Relaxed structures: P63/mmc InGaO3(11-20) on P4mm BaTiO3(110)

1 cell of InGaO3(11-20) on 3 of BaTiO3(110), with [1-100] along [1-10]; the film is strained by +0.7% and −2.3% in the plane and +1.1% along its normal. The learned potential PET-MAD placed the film on the substrate, for up to three pairs of terminations. DFT then relaxed up to 6 Å on each side of the interface, with the rest of the substrate held and the rest of the film rigid, and the same atoms of each slab alone.

The interface (21 Ba, 22 Ga, 22 In, 129 O and 21 Ti atoms), relaxed in r2SCAN+rVV10:
215
Lattice="0 5.6231 0 -12.1137 0 0 0 0 51.2" pbc="T T F"
O -10.14 1.396 6.789
O -6.103 1.396 6.789
O -2.065 1.396 6.789
Ba -8.078 5.618 7.81
Ba -4.04 5.618 7.81
Ba -0.002 5.618 7.81
O -8.149 2.929 7.971
O -4.111 2.929 7.971
O -0.073 2.929 7.971
Ti -10.055 2.592 8.052
Ti -6.017 2.592 8.052
Ti -1.979 2.592 8.052
O -10.158 4.353 9.295
O -6.12 4.353 9.295
O -2.082 4.353 9.295
O -10.129 1.456 9.459
O -6.091 1.456 9.459
O -2.053 1.456 9.459
Ba -12.098 2.79 10.809
Ba -8.06 2.79 10.809
Ba -4.022 2.79 10.809
Ti -10.01 5.542 10.765
Ti -5.972 5.542 10.765
Ti -1.934 5.542 10.765
O -8.167 5.612 10.763
O -4.129 5.612 10.763
O -0.091 5.612 10.763
O -10.139 1.406 12.191
O -6.101 1.406 12.191
O -2.063 1.406 12.191
O -10.139 4.217 12.191
O -6.101 4.217 12.191
O -2.063 4.217 12.191
Ba -12.101 0 13.597
Ba -8.063 0 13.597
Ba -4.025 0 13.597
Ti -10.026 2.812 13.597
O -8.161 2.812 13.597
Ti -5.989 2.812 13.597
O -4.123 2.812 13.597
Ti -1.951 2.812 13.597
O -0.085 2.812 13.597
O -10.139 1.406 15.002
O -6.101 1.406 15.002
O -2.063 1.406 15.002
O -10.139 4.217 15.002
O -6.101 4.217 15.002
O -2.063 4.217 15.002
Ti -10.026 0 16.408
O -8.161 0 16.408
Ti -5.989 0 16.408
O -4.123 0 16.408
Ti -1.951 0 16.408
O -0.085 0 16.408
Ba -12.101 2.812 16.408
Ba -8.063 2.812 16.408
Ba -4.025 2.812 16.408
O -10.139 1.406 17.814
O -6.101 1.406 17.814
O -2.063 1.406 17.814
O -10.139 4.217 17.814
O -6.101 4.217 17.814
O -2.063 4.217 17.814
Ba -12.101 0 19.22
Ba -8.063 0 19.22
Ba -4.025 0 19.22
Ti -10.026 2.812 19.22
O -8.161 2.812 19.22
Ti -5.989 2.812 19.22
O -4.123 2.812 19.22
Ti -1.951 2.812 19.22
O -0.085 2.812 19.22
O -10.149 1.423 20.601
O -2.066 1.42 20.619
O -6.108 1.466 20.592
O -10.139 4.239 20.637
O -2.062 4.227 20.645
O -6.1 4.255 20.654
O -8.167 0.022 22.048
O -4.111 0.012 22.043
Ba -8.039 2.808 22.019
Ba -4.031 2.8 22.042
Ba -0.002 2.823 21.97
Ti -9.998 5.6 22.013
Ti -1.971 5.615 22.039
O -0.119 0.022 22.072
Ti -5.969 5.527 22.094
O -10.113 1.502 23.344
O -6.049 1.535 23.354
O -2.098 1.458 23.42
O -10.149 4.31 23.454
O -6.09 4.325 23.491
O -2.103 4.257 23.496
Ti -10.114 2.722 24.746
O -0.018 2.813 24.67
Ti -1.825 2.758 24.821
Ba -0.032 0.049 24.887
Ti -6.143 2.459 24.894
O -8.084 2.831 24.942
Ba -8.296 5.471 25.036
Ba -3.918 5.511 24.994
O -4.305 2.89 25.295
O -6.16 0.858 25.8
O -10.168 1.364 25.92
O -2.099 1.473 26.075
O -1.743 4.064 26.544
O -10.504 4.042 26.56
In -3.488 2.41 27.379
Ga -0.117 3.902 27.457
O -5.96 2.689 27.61
O -4.32 0.466 27.693
O -8.116 0.642 27.688
Ga -6.223 0.827 27.691
In -9.623 2.251 27.713
O -11.853 2.204 27.856
O -8.293 3.258 29.12
O -0.201 4.948 29.076
O -2.063 1.462 29.219
Ga -6.109 3.448 29.235
O -4.028 3.416 29.196
Ga -0.14 1.248 29.32
In -8.883 5.23 29.34
In -3.149 5.309 29.259
O -6.294 5.286 29.351
O -10.254 1.183 29.505
O -0.132 2.317 30.945
In -3.031 2.428 30.911
O -6.147 2.52 30.875
Ga -0.071 4.21 30.888
O -10.236 4.276 30.908
O -2.036 4.344 30.926
Ga -6.115 0.599 30.989
O -4.186 0.57 30.957
In -9.21 2.392 30.959
O -8.054 0.579 31.061
Ga -0.087 1.442 32.611
O -10.232 1.454 32.611
O -2.054 1.482 32.612
O -8.111 3.333 32.612
Ga -6.143 3.342 32.613
O -4.175 3.304 32.612
In -9.171 5.205 32.611
O -6.142 5.24 32.613
In -3.114 5.204 32.611
O -0.085 5.168 32.612
O -8.111 0.521 34.291
Ga -6.143 0.531 34.291
O -4.175 0.493 34.29
In -9.171 2.393 34.29
O -6.142 2.429 34.292
In -3.114 2.392 34.29
O -0.085 2.356 34.29
O -10.232 4.266 34.29
O -2.054 4.293 34.291
Ga -0.087 4.253 34.29
Ga -0.087 1.442 35.969
O -10.232 1.454 35.969
O -2.054 1.482 35.969
O -8.111 3.333 35.969
Ga -6.143 3.342 35.97
O -4.175 3.304 35.969
In -9.171 5.205 35.969
O -6.142 5.24 35.97
In -3.114 5.204 35.969
O -0.085 5.168 35.969
O -8.111 0.521 37.648
Ga -6.143 0.531 37.649
O -4.175 0.493 37.647
In -9.171 2.393 37.647
O -6.142 2.429 37.649
In -3.114 2.392 37.647
O -0.085 2.356 37.647
O -10.232 4.266 37.647
O -2.054 4.293 37.648
Ga -0.087 4.253 37.647
Ga -0.087 1.442 39.326
O -10.232 1.454 39.326
O -2.054 1.482 39.326
O -8.111 3.333 39.326
Ga -6.143 3.342 39.327
O -4.175 3.304 39.326
In -9.171 5.205 39.326
O -6.142 5.24 39.327
In -3.114 5.204 39.326
O -0.085 5.168 39.326
O -4.185 0.49 40.977
O -8.117 0.55 41.028
Ga -6.156 0.578 40.964
O -0.016 2.304 41.022
In -9.224 2.402 40.979
In -3.167 2.382 40.984
O -6.076 2.479 41.023
O -2.06 4.238 41.026
Ga -0.099 4.205 40.964
O -10.242 4.291 40.977
O -2.05 1.325 42.508
O -8.109 3.457 42.508
Ga -0.061 1.322 42.678
Ga -6.121 3.461 42.678
O -12.099 5.067 42.653
O -6.04 5.339 42.652
O -10.194 1.465 42.768
O -4.137 3.318 42.77
In -9.238 5.209 42.777
In -3.181 5.197 42.778
Ga -6.093 0.866 44.155
In -8.816 2.428 44.234
In -2.756 2.356 44.233
Ga -0.035 3.917 44.155
O -0.406 2.111 44.33
O -6.463 2.671 44.329
O -7.979 0.517 44.422
O -4.199 0.793 44.388
O -10.257 3.99 44.388
O -1.921 4.266 44.423

The strained slab of P63/mmc InGaO3(11-20) alone (22 Ga, 22 In and 66 O atoms), relaxed in r2SCAN+rVV10:
110
Lattice="0 5.6231 0 -12.1137 0 0 0 0 30.24" pbc="T T F"
O -7.989 0.515 6.682
O -4.215 0.789 6.696
O -10.271 3.992 6.696
O -1.931 4.265 6.681
O -0.413 2.118 6.761
O -6.47 2.664 6.762
Ga -6.107 0.863 6.933
In -8.83 2.428 6.864
In -2.773 2.353 6.862
Ga -0.049 3.919 6.933
O -10.206 1.474 8.32
O -4.149 3.308 8.318
In -9.262 5.209 8.317
In -3.205 5.196 8.315
Ga -0.075 1.324 8.408
Ga -6.133 3.459 8.409
O -12.093 5.071 8.432
O -6.036 5.335 8.433
O -2.062 1.325 8.576
O -8.119 3.457 8.578
O -8.121 0.543 10.057
O -4.199 0.49 10.114
Ga -6.166 0.575 10.123
O -0.029 2.304 10.064
In -9.229 2.401 10.112
In -3.173 2.382 10.107
O -6.09 2.479 10.065
O -2.066 4.243 10.058
Ga -0.11 4.207 10.122
O -10.257 4.289 10.114
Ga -0.096 1.441 11.762
O -10.241 1.454 11.762
O -2.064 1.481 11.763
O -8.12 3.332 11.763
Ga -6.152 3.342 11.764
O -4.184 3.304 11.763
In -9.181 5.205 11.762
O -6.152 5.24 11.764
In -3.123 5.203 11.762
O -0.095 5.167 11.763
O -8.12 0.521 13.442
Ga -6.152 0.53 13.443
O -4.184 0.492 13.441
In -9.181 2.393 13.441
O -6.152 2.428 13.443
In -3.123 2.392 13.441
O -0.095 2.356 13.441
O -10.241 4.265 13.441
O -2.064 4.293 13.441
Ga -0.096 4.253 13.441
Ga -0.096 1.441 15.12
O -10.241 1.454 15.12
O -2.064 1.481 15.12
O -8.12 3.332 15.12
Ga -6.152 3.342 15.121
O -4.184 3.304 15.12
In -9.181 5.205 15.12
O -6.152 5.24 15.121
In -3.123 5.203 15.12
O -0.095 5.167 15.12
O -8.12 0.521 16.799
Ga -6.152 0.53 16.8
O -4.184 0.492 16.798
In -9.181 2.393 16.798
O -6.152 2.428 16.8
In -3.123 2.392 16.798
O -0.095 2.356 16.798
O -10.241 4.265 16.798
O -2.064 4.293 16.799
Ga -0.096 4.253 16.798
Ga -0.096 1.441 18.477
O -10.241 1.454 18.477
O -2.064 1.481 18.477
O -8.12 3.332 18.477
Ga -6.152 3.342 18.478
O -4.184 3.304 18.477
In -9.181 5.205 18.477
O -6.152 5.24 18.478
In -3.123 5.203 18.477
O -0.095 5.167 18.477
O -4.195 0.489 20.128
Ga -6.166 0.578 20.115
In -9.234 2.402 20.13
In -3.177 2.381 20.135
Ga -0.109 4.205 20.115
O -10.252 4.29 20.128
O -8.127 0.549 20.179
O -0.025 2.304 20.173
O -6.085 2.478 20.174
O -2.07 4.237 20.177
O -2.06 1.324 21.659
O -8.119 3.457 21.659
Ga -0.071 1.322 21.829
Ga -6.13 3.46 21.829
O -12.108 5.067 21.804
O -6.049 5.338 21.803
O -10.203 1.464 21.919
O -4.147 3.318 21.921
In -9.247 5.208 21.928
In -3.19 5.197 21.929
Ga -6.102 0.866 23.306
Ga -0.045 3.916 23.306
In -8.826 2.427 23.385
In -2.765 2.356 23.384
O -4.209 0.793 23.539
O -0.415 2.111 23.481
O -6.473 2.671 23.48
O -10.266 3.99 23.539
O -7.988 0.517 23.573
O -1.93 4.266 23.574
